Relaxed surfaces of FeTaO4 (P21/c)

Miller indices refer to the conventional cell with roughly a = 6.1 Å, b = 4.7 Å, c = 5.6 Å, beta = 123.2°. A slab's termination, or an adsorbate's site, needn't be the most stable one. Unless it was free, the lattice is the bulk crystal's, which may come from another functional.

A (011) slab (16 Fe, 64 O and 16 Ta atoms), relaxed in r2SCAN+U:
96
Lattice="7.3119 0 0 -2.2157 11.0489 0 0 0 27.4984" pbc="T T F"
O 2.585 5.514 7.296
O -2.179 11.038 7.296
O 1.248 2.726 7.388
O 3.796 8.251 7.387
Ta 0.623 1.32 8.403
Ta 3.171 6.845 8.403
Fe 1.92 4.149 8.491
Fe 4.468 9.673 8.491
O 2.519 0.573 8.64
O 6.071 2.17 8.604
O 3.793 3.208 8.585
O 0.017 5.038 8.58
O 5.067 6.098 8.64
O 1.307 7.695 8.604
O -0.971 8.733 8.585
O 2.565 10.562 8.58
Ta 4.308 1.363 8.968
Fe 5.555 4.131 8.972
Ta -0.456 6.888 8.968
Fe 0.791 9.656 8.972
O 0.022 0.013 9.933
O 2.57 5.537 9.933
O 1.239 2.738 9.975
O 3.787 8.263 9.975
O 4.338 1.388 10.808
O 5.532 4.112 10.845
O -0.426 6.913 10.808
O 0.768 9.636 10.845
Ta 1.264 2.76 11.837
Fe 2.56 5.521 11.838
Ta 3.812 8.284 11.837
Fe -2.204 11.045 11.838
O 1.839 0.885 12.044
O 3.105 3.528 12.033
O 0.718 4.641 12.042
O 4.387 6.409 12.044
O -1.658 9.053 12.033
O 3.266 10.165 12.042
O 6.752 1.971 12.056
O 1.988 7.496 12.056
Fe 6.189 5.507 12.188
Fe 1.425 11.032 12.188
Ta 4.943 2.782 12.306
Ta 0.18 8.306 12.306
O 4.311 1.407 13.429
O -0.452 6.931 13.429
O 5.542 4.129 13.479
O 0.778 9.654 13.479
O 1.298 2.788 14.019
O 3.846 8.313 14.019
O 2.528 5.511 14.07
O 5.077 11.035 14.07
Ta 1.896 4.136 15.192
Ta 4.445 9.66 15.192
Fe 0.651 1.41 15.311
Fe 3.199 6.935 15.311
O 0.088 4.946 15.443
O 2.636 10.471 15.443
O 2.453 0.508 15.454
O 6.122 2.277 15.457
O 3.735 3.389 15.466
O 5.001 6.033 15.454
O 1.358 7.801 15.456
O -1.029 8.914 15.466
Fe 4.28 1.397 15.661
Ta 5.576 4.158 15.661
Fe -0.484 6.921 15.661
Ta 0.812 9.682 15.661
O 7.265 0.005 16.69
O 1.308 2.805 16.654
O 2.502 5.529 16.69
O 3.856 8.33 16.654
O 5.601 4.179 17.523
O 0.837 9.703 17.523
O 4.27 1.38 17.565
O -0.494 6.905 17.565
Ta 7.296 0.03 18.531
Fe 1.285 2.786 18.526
Ta 2.532 5.554 18.531
Fe 3.833 8.31 18.526
O 1.772 0.82 18.858
O 6.823 1.88 18.918
O 3.047 3.709 18.913
O 0.769 4.747 18.894
O 4.321 6.344 18.858
O 2.059 7.404 18.918
O -1.717 9.234 18.913
O 3.317 10.271 18.894
Fe 4.92 2.769 19.007
Fe 0.156 8.293 19.007
Ta 3.669 0.073 19.095
Ta -1.095 5.597 19.095
O 5.592 4.191 20.111
O 0.828 9.716 20.111
O 4.255 1.404 20.202
O -0.509 6.928 20.202
